Relaxed surfaces of Ag2Ga2Te3Se (C2)

Miller indices refer to the conventional cell with roughly a = 13.5 Å, b = 6.4 Å, c = 6.3 Å, beta = 116.9°. A slab's termination, or an adsorbate's site, needn't be the most stable one. Unless it was free, the lattice is the bulk crystal's, which may come from another functional.

A (110) slab (6 Ag, 6 Ga, 3 Se and 9 Te atoms), relaxed in r2SCAN+rVV10 with the first 10 atoms held:
24
Lattice="6.1983 0 0 -2.9974 6.6673 0 0 0 30.0961" pbc="T T F"
Te 0 2.116 11.802
Ag -1.593 4.194 12.747
Te 0.148 6.261 13.314
Ag 1.593 1.749 14.055
Se 3.099 3.762 14.878
Ga 1.639 5.652 15.376
Te -0.148 1.074 16.089
Ga 4.559 3.128 16.727
Te 0 5.084 17.349
Ag 1.404 0.494 18.294
Te 0.65 3.317 7.393
Ag 4.737 1.999 8.189
Ag -1.061 4.882 8.812
Se 2.982 0.696 9.394
Ga 1.537 2.691 9.737
Te 3.032 4.741 10.536
Ga 4.566 0.164 11.181
Te 3.176 2.551 18.869
Ag 1.379 4.499 19.682
Se 2.963 6.597 20.287
Ga 4.659 1.944 20.95
Ga -1.267 6.169 21.528
Te -0.097 3.912 21.918
Te 2.925 1.349 22.789

A (101) slab (10 Ag, 10 Ga, 5 Se and 15 Te atoms), relaxed in r2SCAN+rVV10:
40
Lattice="6.2912 0 0 0 16.9383 0 0 0 23.2209" pbc="T T F"
Te 4.54 16.895 6.773
Te 4.413 4.597 7.049
Se 4.91 12.965 7.211
Te 4.613 8.899 7.335
Ag 5.606 2.249 7.797
Ga 5.787 15.088 7.937
Ag 5.943 6.572 8.08
Ga 5.856 11 8.105
Ag 3.63 0.479 9.322
Te 1.61 2.47 9.349
Ga 3.18 4.613 9.264
Ag 3.323 13.199 9.336
Se 1.8 6.667 9.488
Ga 3.082 8.694 9.46
Te 1.664 10.948 9.538
Te 1.495 15.3 9.534
Ag 0.009 6.722 11.441
Ga 0.076 2.464 11.459
Te 4.691 4.496 11.474
Se 4.964 0.455 11.61
Te 4.592 8.924 11.61
Te 4.691 13.352 11.747
Ag 0.009 11.126 11.78
Ga 0.076 15.383 11.762
Te 1.495 2.548 13.687
Te 1.664 6.9 13.682
Se 1.8 11.181 13.733
Ga 3.082 9.154 13.761
Ag 3.63 0.43 13.899
Ag 3.323 4.649 13.885
Te 1.61 15.378 13.872
Ga 3.18 13.235 13.957
Ga 5.856 6.848 15.116
Ag 5.943 11.276 15.141
Ga 5.787 2.76 15.284
Ag 5.606 15.598 15.424
Te 4.613 8.949 15.886
Se 4.91 4.883 16.01
Te 4.413 13.251 16.172
Te 4.54 0.953 16.448

A (110) slab (6 Ag, 6 Ga, 3 Se and 9 Te atoms), relaxed in r2SCAN+rVV10 with the first 11 atoms held:
24
Lattice="6.1983 0 0 -2.9974 6.6673 0 0 0 30.2176" pbc="T T F"
Ag 1.593 1.749 11.924
Se 3.099 3.762 12.747
Ga 1.639 5.652 13.245
Te -0.148 1.074 13.958
Ga 4.559 3.128 14.596
Te 0 5.084 15.218
Ag 1.404 0.494 16.163
Te 3.146 2.562 16.73
Ag 1.593 4.718 17.471
Se 6.097 0.063 18.294
Ga 4.636 1.953 18.792
Se 3.011 0.856 7.379
Te 3.103 4.93 8.108
Ga 1.973 2.652 8.436
Ga 4.567 0.159 9.05
Te -0.143 2.248 9.813
Ag -1.827 4.399 10.498
Te 0.16 6.248 11.188
Te -0.19 4.097 19.478
Ga -1.749 6.094 20.238
Te 2.848 1.508 20.676
Ag 1.827 4.062 21.291
Ag 4.617 0.185 22.058
Te 3.726 5.448 22.649

A (11-1) slab (6 Ag, 6 Ga, 3 Se and 9 Te atoms), relaxed in r2SCAN+rVV10 with the first 8 atoms held:
24
Lattice="7.3101 0 0 -2.0614 7.1028 0 0 0 25.6545" pbc="T T F"
Te 0.612 0.985 11.615
Ga 0.766 3.605 11.732
Ag 3.312 6.974 11.736
Se 3.088 4.341 11.856
Ga 4.266 3.567 13.847
Te -0.561 4.388 13.854
Ag 1.599 0.039 14.039
Te 4.202 0.95 13.993
Te 3.455 4.573 6.76
Se 0.63 0.759 7.486
Ag 1.348 3.346 7.949
Ga 3.769 6.779 7.91
Te 4.234 1.008 9.447
Ag 4.048 3.911 9.377
Ga 1.8 0.032 9.46
Te -0.468 4.525 9.621
Te 3.067 4.556 15.947
Ga 5.447 0.062 16.141
Se 0.426 0.945 16.249
Ag 0.333 3.749 16.433
Ag 4.794 3.389 17.684
Ga -0.18 6.79 17.674
Te 4.179 0.764 18.315
Te -0.466 4.627 18.913

A (001) slab (6 Ag, 6 Ga, 3 Se and 9 Te atoms), relaxed in r2SCAN+rVV10 with the first 10 atoms held:
24
Lattice="6.2912 0 0 -3.1456 6.5987 0 0 0 30.2873" pbc="T T F"
Ag 0.007 4.774 12.043
Te 1.482 0.263 12.722
Ga 3.013 2.285 13.364
Se 1.683 4.223 14.015
Ga 3.013 6.162 14.665
Te 4.628 1.585 15.308
Ag 0.007 3.673 15.986
Te -1.806 5.631 16.776
Ag 3.153 0.991 17.565
Te 1.482 3.078 18.244
Te -1.649 4.035 7.216
Se 1.638 1.469 8.304
Ga -0.528 5.916 8.497
Ga 3.036 3.286 9.106
Te 1.585 5.405 9.857
Ag 0.125 0.965 10.4
Te 4.481 2.806 11.256
Ga 3.031 5.078 18.896
Se 4.857 0.455 19.502
Ga -0.048 2.339 20.264
Te -1.513 4.501 20.788
Ag 2.831 0.454 21.11
Ag 2.889 3.197 22.044
Te 0.861 1.651 22.586

A (20-1) slab (6 Ag, 6 Ga, 3 Se and 9 Te atoms), relaxed in r2SCAN+rVV10 with the first 10 atoms held:
24
Lattice="6.2912 0 0 -3.1456 6.6936 0 0 0 29.9452" pbc="T T F"
Te 1.482 5.618 11.858
Ag 0.007 3.42 12.644
Se 1.683 1.482 13.304
Ag 3.153 6.238 13.964
Te -1.663 4.04 14.749
Ga 3.013 2.041 15.271
Te 4.485 0 16.025
Ga -0.132 4.653 16.78
Te 1.482 2.654 17.301
Ag 0.007 0.455 18.087
Se 2.073 4.346 7.645
Ag 0.131 5.77 8.168
Ag 0.289 2.966 8.906
Te 1.349 0.394 9.328
Ga 2.934 4.979 9.761
Te 4.459 2.98 10.599
Ga 3 0.903 11.324
Se -1.432 5.217 18.749
Ag 3.028 3.45 19.452
Te 4.487 1.129 20.084
Ga -0.108 5.678 20.761
Ga 0.293 1.516 21.468
Te 1.454 3.798 21.696
Te -1.745 6.279 22.671

A (30-1) slab (10 Ag, 10 Ga, 5 Se and 15 Te atoms), relaxed in r2SCAN+rVV10:
40
Lattice="6.2912 0 0 0 17.2336 0 0 0 23.0002" pbc="T T F"
Te 4.598 4.937 6.667
Te 4.373 8.967 7.04
Se 4.902 0.387 7.193
Te 4.681 13.153 7.312
Ag 3.715 2.612 7.773
Ga 3.378 6.723 7.906
Ag 3.546 15.589 7.909
Ga 3.346 11.098 8.037
Ag 5.791 4.54 9.102
Ga 6.019 0.386 9.234
Ag 6.12 8.594 9.202
Te 1.385 2.456 9.297
Te 1.279 15.443 9.381
Se 1.579 6.605 9.452
Te 1.268 11.029 9.471
Ga 6.14 13.291 9.493
Ga 2.855 2.41 11.444
Te 4.582 0.405 11.479
Te 4.42 4.532 11.5
Te 4.582 8.658 11.522
Ag 3.137 11.009 11.541
Se 4.737 13.149 11.5
Ag 3.137 15.289 11.459
Ga 2.855 6.654 11.556
Se 1.579 2.458 13.548
Ga 6.14 13.006 13.508
Te 1.268 15.268 13.529
Te 1.279 10.854 13.619
Te 1.385 6.608 13.703
Ag 6.12 0.47 13.798
Ga 6.019 8.677 13.766
Ag 5.791 4.524 13.898
Ga 3.346 15.2 14.964
Ga 3.378 2.341 15.094
Ag 3.546 10.708 15.092
Ag 3.715 6.452 15.227
Te 4.681 13.145 15.688
Se 4.902 8.676 15.808
Te 4.373 0.097 15.961
Te 4.598 4.127 16.333

A (210) slab (10 Ag, 10 Ga, 5 Se and 15 Te atoms), relaxed in r2SCAN+rVV10 with the first 8 atoms held:
40
Lattice="6.1983 0 0 0.2035 17.2207 0 0 0 23.225" pbc="T T F"
Ga 4.559 5.821 11.536
Te 6.198 7.874 11.495
Ga 4.636 1.464 11.592
Te 6.05 3.672 11.594
Te 0.148 12.285 11.592
Ag 4.794 14.564 11.598
Ag 4.605 10.145 11.721
Se 6.3 16.735 11.73
Te 0.087 3.283 6.782
Te 6.263 16.304 7.012
Te 0.441 7.668 7.068
Se 0.194 12.28 7.486
Ga 5.085 1.358 7.806
Ag 5.33 9.877 7.854
Ag 5.198 5.51 7.974
Ga 5.182 14.224 8.059
Ag 1.294 3.812 9.215
Ga 1.594 7.738 9.327
Te 3.115 1.509 9.446
Te 3.093 9.954 9.419
Ga 1.631 12.077 9.433
Te 3.061 14.33 9.441
Ag 1.437 16.664 9.429
Se 3.107 5.806 9.575
Te 3.024 1.561 13.675
Te 3.114 5.846 13.739
Ga 1.68 12.399 13.724
Te 3.055 14.587 13.738
Se 2.951 10.261 13.769
Ga 1.508 16.768 13.809
Ag 1.406 8.032 13.887
Ag 1.181 3.675 14.017
Ga 4.94 10.244 15.02
Ag 5.208 1.956 15.347
Ga 5.122 5.885 15.333
Ag 5.226 14.744 15.347
Te 6.314 12.252 15.833
Te 0.457 16.872 16.119
Te 5.996 8.195 16.156
Se 6.218 4.144 16.319
